Relaxed structures from a DFT study of the ligand transfer F* + HCl → Cl* + HF, which hands Cl to the added Zr atom (originally bonded to 6 F) on β-ZrF4(100) with one added ZrF4 unit

They can include metastable forms and reference structures, such as a clean host or a free molecule. Learned potentials proposed many of the starting structures, and made any amorphous part.

A slab (ClF132HZr33), relaxed in r2SCAN+rVV10 with the first 54 atoms held:
167
Lattice="12.5928 0 0 3.1541 12.1914 0 0 0 30" pbc="T T F"
F 8.293 0.229 6.013
F 3.203 1.425 6
F 3.574 6.325 6.014
F 11.076 7.521 6
F 10.513 4.226 6.604
F 6.764 6.041 6.618
F 5.794 10.322 6.604
F 14.638 12.137 6.618
F 1.495 4.386 6.896
F 9.369 10.482 6.896
F 5.878 0.895 7.079
F 13.751 6.991 7.079
F 4.005 3.724 7.285
F 11.879 9.819 7.285
Zr 4.113 1.719 7.613
Zr 2.83 5.574 7.57
Zr 11.987 7.815 7.613
Zr 10.704 11.67 7.57
F 10.845 2.102 8.087
F 6.126 8.197 8.088
F 8.74 5.354 8.188
F 4.021 11.45 8.188
F 11.486 5.972 8.32
F 6.767 12.068 8.32
F 4.787 5.819 8.4
F 12.66 11.915 8.4
Zr 11.532 0.152 8.48
Zr 10.416 4.125 8.471
Zr 6.812 6.248 8.48
Zr 5.697 10.221 8.471
F 7.436 0.999 9.049
F 2.662 2.151 9
F 2.717 7.094 9.049
F 10.536 8.247 9.001
F 0.376 1.393 9.327
F 5.309 2.244 9.284
F 8.855 3.015 9.265
F 12.305 3.808 9.312
F 6.688 4.335 9.289
F 8.249 7.488 9.327
F 13.182 8.34 9.285
F 4.135 9.111 9.265
F 7.586 9.904 9.312
F 14.561 10.431 9.289
F 2.225 4.56 9.396
F 10.1 10.656 9.396
F 10.72 0.757 10.428
Zr 7.088 2.545 10.386
Zr 1.327 2.974 10.4
F 10.132 5.055 10.414
F 6.001 6.853 10.428
Zr 2.369 8.641 10.386
Zr 9.201 9.069 10.4
F 5.413 11.15 10.414
F 14.077 7.047 11.433
F 9.708 7.295 11.444
F 10.995 9.425 11.449
F 6.192 0.982 11.463
F 1.84 1.194 11.456
F 8.64 1.628 11.483
F 3.1 3.359 11.485
F 5.614 3.493 11.546
F 8.034 4.032 11.468
F 3.925 7.742 11.51
F 3.317 10.143 11.476
F 8.666 10.745 11.526
F 12.288 2.456 11.564
F 13.411 4.631 11.572
F 7.553 8.557 11.554
F 13.51 9.583 11.558
Zr 9.383 5.387 12.332
F 7.491 6.174 12.317
F 12.226 0.099 12.362
Zr 10.609 1.469 12.363
F 10.3 3.485 12.365
Zr 5.892 7.558 12.368
F 5.581 9.592 12.41
Zr 4.67 11.486 12.351
F 5.085 5.7 12.807
F 11.392 5.681 12.769
F 6.676 11.803 12.777
F 12.998 11.784 12.758
F 10.587 11.313 12.998
F 12.462 7.891 13.139
Zr 12.164 9.928 13.133
F 4.622 1.792 13.211
Zr 4.3 3.806 13.169
F 2.684 5.182 13.204
Zr 13.392 5.998 13.182
Zr 8.695 12.085 13.171
F 9.384 6.755 13.93
F 2.213 7.424 13.874
F 1.493 0.612 13.991
F 9.293 1.8 13.965
F 2.595 2.808 13.959
F 6.273 3.634 14.025
F 8.665 4.346 14.019
F 4.634 7.941 14.045
F 7.124 7.904 14.033
F 10.523 9.008 13.98
F 8.377 10.162 13.994
F 6.914 1.213 14.057
F 11.806 1.865 14.083
F 13.052 4.073 14.088
F 14.008 9.752 14.131
F 3.892 10.404 14.069
F 4.89 0.179 15.146
Zr 0.975 2.306 15.137
Zr 7.848 2.756 15.144
F 4.178 4.437 15.121
F 12.769 6.34 15.122
Zr 8.874 8.395 15.103
Zr 3.072 8.797 15.121
F 11.921 10.892 15.061
F 10.615 7.597 16.027
F 9.638 3.154 16.115
F 3.537 6.926 16.099
F 0.22 0.682 16.25
F 2.664 1.421 16.198
F 6.075 2.296 16.249
F 1.926 3.801 16.246
F 14.042 8.209 16.221
F 7.31 9.184 16.207
F 9.701 9.999 16.226
F 8.268 0.969 16.256
F 8.22 6.864 16.332
F 7.471 4.325 16.45
F 15.063 10.425 16.408
F 12.172 3.068 16.509
F 4.651 9.187 16.482
Zr 3.36 5.102 17.049
F 12.123 9.376 17.037
Zr 11.179 11.204 16.983
Zr 4.538 1.181 17.054
F 5.415 5.478 17.128
Zr 12.395 7.243 17.14
F 6.839 11.467 17.24
F 11.503 5.424 17.345
F 14.058 5.921 17.328
F 6.284 0.039 17.434
F 4.058 3.17 17.473
F 13.094 11.758 17.611
Zr 6.118 9.683 17.914
Zr 15.166 11.798 17.901
Zr 10.705 3.481 17.985
Zr 7.309 5.805 17.961
F 6.184 7.618 18.004
F 4.504 11.196 18.072
F 9.184 4.903 18.212
F 11.752 1.496 18.475
F 9.32 2.315 18.605
F 10.847 7.704 18.552
F 8.059 9.576 18.665
F 13.335 7.793 18.788
F 10.663 10.443 18.764
F 4.375 1.081 18.925
F 3.474 5.371 18.904
F 8.348 7.142 19.131
F 6.685 4.81 19.423
F 14.865 10.868 19.509
F 11.599 3.949 19.58
F 5.613 9.544 19.721
Zr 9.606 8.739 19.916
H 12.764 8.503 19.991
Cl 12.103 9.101 20.995
F 9.157 10.197 21.024
F 9.543 7.528 21.351

A slab (ClF132HZr33), relaxed in r2SCAN+rVV10 with the first 54 atoms held:
167
Lattice="12.5928 0 0 3.1541 12.1914 0 0 0 30" pbc="T T F"
F 8.293 0.229 6.013
F 3.203 1.425 6
F 3.574 6.325 6.014
F 11.076 7.521 6
F 10.513 4.226 6.604
F 6.764 6.041 6.618
F 5.794 10.322 6.604
F 14.638 12.137 6.618
F 1.495 4.386 6.896
F 9.369 10.482 6.896
F 5.878 0.895 7.079
F 13.751 6.991 7.079
F 4.005 3.724 7.285
F 11.879 9.819 7.285
Zr 4.113 1.719 7.613
Zr 2.83 5.574 7.57
Zr 11.987 7.815 7.613
Zr 10.704 11.67 7.57
F 10.845 2.102 8.087
F 6.126 8.197 8.088
F 8.74 5.354 8.188
F 4.021 11.45 8.188
F 11.486 5.972 8.32
F 6.767 12.068 8.32
F 4.787 5.819 8.4
F 12.66 11.915 8.4
Zr 11.532 0.152 8.48
Zr 10.416 4.125 8.471
Zr 6.812 6.248 8.48
Zr 5.697 10.221 8.471
F 7.436 0.999 9.049
F 2.662 2.151 9
F 2.717 7.094 9.049
F 10.536 8.247 9.001
F 0.376 1.393 9.327
F 5.309 2.244 9.284
F 8.855 3.015 9.265
F 12.305 3.808 9.312
F 6.688 4.335 9.289
F 8.249 7.488 9.327
F 13.182 8.34 9.285
F 4.135 9.111 9.265
F 7.586 9.904 9.312
F 14.561 10.431 9.289
F 2.225 4.56 9.396
F 10.1 10.656 9.396
F 10.72 0.757 10.428
Zr 7.088 2.545 10.386
Zr 1.327 2.974 10.4
F 10.132 5.055 10.414
F 6.001 6.853 10.428
Zr 2.369 8.641 10.386
Zr 9.201 9.069 10.4
F 5.413 11.15 10.414
F 14.055 7.05 11.417
F 11.026 9.423 11.407
F 6.204 0.981 11.458
F 1.846 1.2 11.456
F 8.644 1.624 11.485
F 3.095 3.376 11.494
F 5.62 3.511 11.543
F 8.04 4.026 11.467
F 9.704 7.299 11.459
F 3.924 7.736 11.509
F 7.545 8.556 11.548
F 3.324 10.14 11.468
F 8.667 10.725 11.546
F 12.287 2.459 11.564
F 13.413 4.639 11.555
F 13.525 9.574 11.592
F 12.233 0.102 12.34
Zr 9.38 5.38 12.338
F 7.487 6.167 12.309
Zr 4.672 11.488 12.345
Zr 10.606 1.465 12.364
F 10.3 3.48 12.375
Zr 5.893 7.559 12.37
F 5.582 9.597 12.42
F 5.092 5.703 12.832
F 11.389 5.68 12.783
F 6.678 11.809 12.752
F 13.016 11.778 12.789
F 10.6 11.347 12.933
Zr 12.136 9.932 13.127
F 4.636 1.798 13.153
Zr 4.307 3.806 13.173
F 2.687 5.188 13.236
Zr 13.396 6 13.164
F 12.434 7.892 13.184
Zr 8.692 12.092 13.173
F 2.219 7.486 13.798
F 10.42 9.035 13.845
F 1.498 0.604 13.991
F 9.271 1.784 13.973
F 2.624 2.788 13.968
F 6.28 3.591 14.038
F 13.049 4.027 14.023
F 8.655 4.319 14.017
F 9.35 6.715 13.952
F 7.149 7.907 14.023
F 4.647 7.956 14.045
F 6.898 1.165 14.135
F 11.791 1.838 14.082
F 8.373 10.234 14.071
F 3.849 10.404 14.054
F 13.929 9.764 14.202
F 4.779 0.269 15.115
Zr 0.974 2.313 15.117
F 4.204 4.4 15.135
F 12.922 6.273 15.112
Zr 8.895 8.392 15.103
Zr 3.05 8.797 15.102
F 11.79 10.915 15.076
Zr 7.854 2.739 15.169
F 10.76 7.611 15.803
F 3.526 6.877 16.023
F 9.645 3.148 16.12
F 0.204 0.691 16.232
F 2.617 1.442 16.243
F 1.918 3.837 16.204
F 7.269 9.178 16.16
F 8.271 0.97 16.331
F 6.096 2.298 16.321
F 14.086 8.192 16.268
F 9.728 9.885 16.296
F 7.502 4.361 16.439
F 15.066 10.429 16.415
F 12.184 3.082 16.475
F 8.345 6.94 16.47
F 4.614 9.133 16.479
Zr 4.514 1.185 17.039
Zr 3.354 5.104 17.044
F 12.169 9.404 17.011
Zr 11.178 11.194 17.036
F 5.433 5.467 17.12
Zr 12.394 7.249 17.121
F 11.488 5.42 17.225
F 6.801 11.471 17.215
F 9.359 12.099 17.312
F 14.079 5.929 17.392
F 4.027 3.162 17.493
F 13.099 11.748 17.618
Zr 6.083 9.68 17.86
Zr 15.161 11.827 17.887
Zr 10.744 3.544 17.96
Zr 7.303 5.791 17.975
F 6.218 7.601 17.994
F 4.491 11.19 18.033
F 9.213 4.995 18.216
F 10.582 7.663 18.252
F 11.722 1.54 18.433
F 9.328 2.458 18.639
F 8.013 9.537 18.59
F 13.018 7.711 18.849
F 10.667 10.196 18.787
F 4.431 1.031 18.917
F 3.537 5.396 18.893
F 6.719 4.722 19.397
F 8.228 7.086 19.417
F 11.682 4.029 19.523
F 14.911 11.003 19.556
F 5.6 9.535 19.676
Cl 7.71 0.671 19.847
Zr 9.576 8.642 19.756
H 10.053 11.994 20.353
F 9.183 10.084 20.956
F 10.457 7.642 21.078

A slab (ClF132HZr33), relaxed in r2SCAN+rVV10 with the first 54 atoms held:
167
Lattice="12.5928 0 0 3.1541 12.1914 0 0 0 30" pbc="T T F"
F 8.293 0.229 6.013
F 3.203 1.425 6
F 3.574 6.325 6.014
F 11.076 7.521 6
F 10.513 4.226 6.604
F 6.764 6.041 6.618
F 5.794 10.322 6.604
F 14.638 12.137 6.618
F 1.495 4.386 6.896
F 9.369 10.482 6.896
F 5.878 0.895 7.079
F 13.751 6.991 7.079
F 4.005 3.724 7.285
F 11.879 9.819 7.285
Zr 4.113 1.719 7.613
Zr 2.83 5.574 7.57
Zr 11.987 7.815 7.613
Zr 10.704 11.67 7.57
F 10.845 2.102 8.087
F 6.126 8.197 8.088
F 8.74 5.354 8.188
F 4.021 11.45 8.188
F 11.486 5.972 8.32
F 6.767 12.068 8.32
F 4.787 5.819 8.4
F 12.66 11.915 8.4
Zr 11.532 0.152 8.48
Zr 10.416 4.125 8.471
Zr 6.812 6.248 8.48
Zr 5.697 10.221 8.471
F 7.436 0.999 9.049
F 2.662 2.151 9
F 2.717 7.094 9.049
F 10.536 8.247 9.001
F 0.376 1.393 9.327
F 5.309 2.244 9.284
F 8.855 3.015 9.265
F 12.305 3.808 9.312
F 6.688 4.335 9.289
F 8.249 7.488 9.327
F 13.182 8.34 9.285
F 4.135 9.111 9.265
F 7.586 9.904 9.312
F 14.561 10.431 9.289
F 2.225 4.56 9.396
F 10.1 10.656 9.396
F 10.72 0.757 10.428
Zr 7.088 2.545 10.386
Zr 1.327 2.974 10.4
F 10.132 5.055 10.414
F 6.001 6.853 10.428
Zr 2.369 8.641 10.386
Zr 9.201 9.069 10.4
F 5.413 11.15 10.414
F 14.062 7.06 11.439
F 11.023 9.441 11.409
F 6.199 0.975 11.453
F 1.84 1.194 11.455
F 8.641 1.626 11.483
F 3.096 3.362 11.491
F 5.618 3.501 11.545
F 8.037 4.03 11.467
F 9.711 7.303 11.455
F 3.924 7.739 11.51
F 3.32 10.139 11.475
F 8.68 10.731 11.545
F 12.289 2.455 11.566
F 13.41 4.638 11.555
F 7.549 8.558 11.553
F 13.514 9.58 11.568
Zr 9.383 5.385 12.332
F 7.49 6.173 12.31
F 12.228 0.096 12.351
Zr 10.608 1.466 12.365
F 10.303 3.484 12.367
Zr 5.89 7.559 12.371
F 5.582 9.595 12.417
Zr 4.67 11.486 12.35
F 5.086 5.704 12.81
F 11.391 5.685 12.769
F 6.678 11.81 12.759
F 13.003 11.781 12.783
F 10.598 11.339 13.006
Zr 12.151 9.921 13.121
F 4.626 1.797 13.17
Zr 4.302 3.81 13.171
F 2.683 5.178 13.205
Zr 13.393 5.99 13.18
F 12.448 7.893 13.195
Zr 8.693 12.094 13.169
F 10.416 9.023 13.827
F 9.363 6.719 13.949
F 2.217 7.434 13.863
F 1.5 0.614 13.988
F 9.283 1.801 13.964
F 2.63 2.799 13.987
F 6.264 3.634 14.036
F 13.056 4.02 14.032
F 8.659 4.329 14.011
F 4.634 7.948 14.05
F 7.137 7.898 14.034
F 8.346 10.215 14.042
F 6.901 1.225 14.067
F 11.795 1.839 14.085
F 14.003 9.759 14.13
F 3.883 10.406 14.073
F 4.858 0.247 15.136
Zr 0.975 2.305 15.129
Zr 7.846 2.758 15.146
F 4.183 4.463 15.124
F 12.851 6.253 15.112
Zr 8.891 8.4 15.087
Zr 3.051 8.802 15.12
F 11.893 10.794 15.092
F 10.751 7.673 15.836
F 9.627 3.136 16.13
F 3.523 6.947 16.109
F 0.206 0.678 16.236
F 8.278 0.933 16.233
F 2.64 1.431 16.228
F 1.917 3.819 16.229
F 13.998 8.22 16.23
F 7.308 9.182 16.185
F 9.718 9.971 16.239
F 6.102 2.32 16.288
F 7.492 4.379 16.419
F 8.349 6.92 16.427
F 15.042 10.418 16.426
F 12.168 3.065 16.487
F 4.643 9.195 16.475
Zr 4.533 1.2 17.046
Zr 3.351 5.115 17.047
Zr 11.179 11.193 17.005
F 5.417 5.493 17.145
Zr 12.364 7.23 17.149
F 12.133 9.404 17.206
F 6.841 11.484 17.214
F 11.455 5.405 17.255
F 14.071 5.934 17.34
F 6.278 0.041 17.396
F 4.049 3.177 17.469
F 13.084 11.779 17.641
Zr 6.121 9.7 17.883
Zr 15.166 11.811 17.898
Zr 10.715 3.488 17.972
Zr 7.316 5.813 17.969
F 6.226 7.633 17.981
F 4.508 11.215 18.042
F 9.188 4.907 18.238
F 10.562 7.678 18.293
F 11.757 1.518 18.459
F 9.334 2.337 18.635
F 8.076 9.631 18.625
F 10.517 10.481 18.805
F 4.397 1.071 18.922
F 3.477 5.357 18.907
F 12.985 7.533 18.917
F 8.279 7.087 19.292
F 6.708 4.758 19.397
F 11.673 3.977 19.53
F 14.911 10.944 19.543
F 5.606 9.556 19.685
Zr 9.619 8.73 19.819
F 11.18 9.104 20.833
Cl 10.359 6.348 21.188
H 11.589 6.715 21.295
F 8.441 9.029 21.263

A slab (ClF131Zr33), relaxed in r2SCAN+rVV10 with the first 54 atoms held:
165
Lattice="12.5928 0 0 3.1541 12.1914 0 0 0 30" pbc="T T F"
F 8.293 0.229 6.013
F 3.203 1.425 6
F 3.574 6.325 6.014
F 11.076 7.521 6
F 10.513 4.226 6.604
F 6.764 6.041 6.618
F 5.794 10.322 6.604
F 14.638 12.137 6.618
F 1.495 4.386 6.896
F 9.369 10.482 6.896
F 5.878 0.895 7.079
F 13.751 6.991 7.079
F 4.005 3.724 7.285
F 11.879 9.819 7.285
Zr 4.113 1.719 7.613
Zr 2.83 5.574 7.57
Zr 11.987 7.815 7.613
Zr 10.704 11.67 7.57
F 10.845 2.102 8.087
F 6.126 8.197 8.088
F 8.74 5.354 8.188
F 4.021 11.45 8.188
F 11.486 5.972 8.32
F 6.767 12.068 8.32
F 4.787 5.819 8.4
F 12.66 11.915 8.4
Zr 11.532 0.152 8.48
Zr 10.416 4.125 8.471
Zr 6.812 6.248 8.48
Zr 5.697 10.221 8.471
F 7.436 0.999 9.049
F 2.662 2.151 9
F 2.717 7.094 9.049
F 10.536 8.247 9.001
F 0.376 1.393 9.327
F 5.309 2.244 9.284
F 8.855 3.015 9.265
F 12.305 3.808 9.312
F 6.688 4.335 9.289
F 8.249 7.488 9.327
F 13.182 8.34 9.285
F 4.135 9.111 9.265
F 7.586 9.904 9.312
F 14.561 10.431 9.289
F 2.225 4.56 9.396
F 10.1 10.656 9.396
F 10.72 0.757 10.428
Zr 7.088 2.545 10.386
Zr 1.327 2.974 10.4
F 10.132 5.055 10.414
F 6.001 6.853 10.428
Zr 2.369 8.641 10.386
Zr 9.201 9.069 10.4
F 5.413 11.15 10.414
F 6.182 0.943 11.397
F 1.841 1.187 11.441
F 14.023 7.049 11.419
F 11.023 9.477 11.408
F 8.635 1.63 11.498
F 3.082 3.353 11.497
F 8.043 4.036 11.465
F 13.366 4.647 11.528
F 9.713 7.295 11.467
F 3.904 7.724 11.508
F 7.556 8.549 11.548
F 3.318 10.138 11.479
F 12.295 2.442 11.567
F 5.639 3.486 11.576
F 13.508 9.545 11.567
F 8.698 10.716 11.575
Zr 9.378 5.38 12.35
F 7.486 6.165 12.325
Zr 4.673 11.489 12.345
F 12.22 0.081 12.368
Zr 10.608 1.456 12.372
F 10.311 3.481 12.364
Zr 5.889 7.554 12.355
F 5.571 9.573 12.375
F 5.081 5.699 12.776
F 11.379 5.694 12.814
F 6.675 11.779 12.764
F 12.972 11.772 12.768
F 4.557 1.797 13.101
F 2.677 5.178 13.115
Zr 13.398 5.984 13.136
F 10.584 11.357 13.136
Zr 4.296 3.824 13.188
Zr 12.138 9.911 13.152
Zr 8.687 12.128 13.15
F 12.449 7.888 13.273
F 10.303 8.978 13.7
F 6.879 1.396 13.849
F 2.226 7.399 13.825
F 1.524 0.665 13.957
F 9.329 1.788 14.005
F 13.08 4.024 14.005
F 8.662 4.253 14.021
F 9.309 6.677 14.003
F 4.64 7.899 14.04
F 7.128 7.932 14.015
F 14.122 9.788 14.018
F 11.821 1.844 14.069
F 2.656 2.852 14.068
F 6.168 3.678 14.142
F 8.325 10.288 14.098
F 3.986 10.413 14.078
F 4.917 0.347 15.125
Zr 0.975 2.318 15.138
Zr 7.821 2.696 15.142
F 4.079 4.589 15.118
F 12.92 6.2 15.137
Zr 8.86 8.467 15.064
Zr 3.066 8.799 15.053
F 11.919 10.456 15.113
F 10.833 7.697 15.715
F 8.043 0.71 15.961
F 13.888 8.269 16.065
F 7.253 9.222 16.139
F 0.273 0.658 16.193
F 2.651 1.498 16.245
F 3.39 6.962 16.158
F 1.804 3.938 16.327
F 7.491 4.454 16.307
F 9.747 9.846 16.335
F 6.165 2.31 16.393
F 9.447 2.859 16.393
F 12.09 3.021 16.41
F 4.694 9.089 16.426
F 15.201 10.301 16.391
F 8.441 7.034 16.502
F 13.313 11.816 16.822
Zr 12.324 7.227 16.949
F 11.437 5.397 17.03
Zr 4.549 1.182 17.088
Zr 3.311 5.132 17.08
F 5.37 5.485 17.128
Zr 11.241 11.194 17.165
F 6.756 11.508 17.233
F 4.053 3.21 17.419
F 12.25 9.343 17.435
F 9.337 12.11 17.449
F 13.964 6.192 17.619
Zr 15.09 11.808 17.778
Zr 7.313 5.789 17.88
Zr 6.068 9.681 17.86
Zr 10.76 3.544 18.013
F 6.266 7.582 17.967
F 9.226 4.981 18.091
F 4.412 11.157 18.082
F 11.658 1.502 18.393
F 10.91 7.486 18.402
F 7.969 9.496 18.586
F 8.592 0.034 18.66
F 3.446 5.357 18.937
F 10.421 10.131 18.919
F 4.337 1.129 18.954
F 9.542 2.705 19.188
F 12.049 4.129 19.267
F 6.755 4.716 19.308
F 8.354 6.99 19.338
F 14.48 10.806 19.252
F 5.492 9.428 19.636
Zr 9.536 8.585 19.838
F 8.52 9.396 21.186
Cl 11.115 7.756 21.366
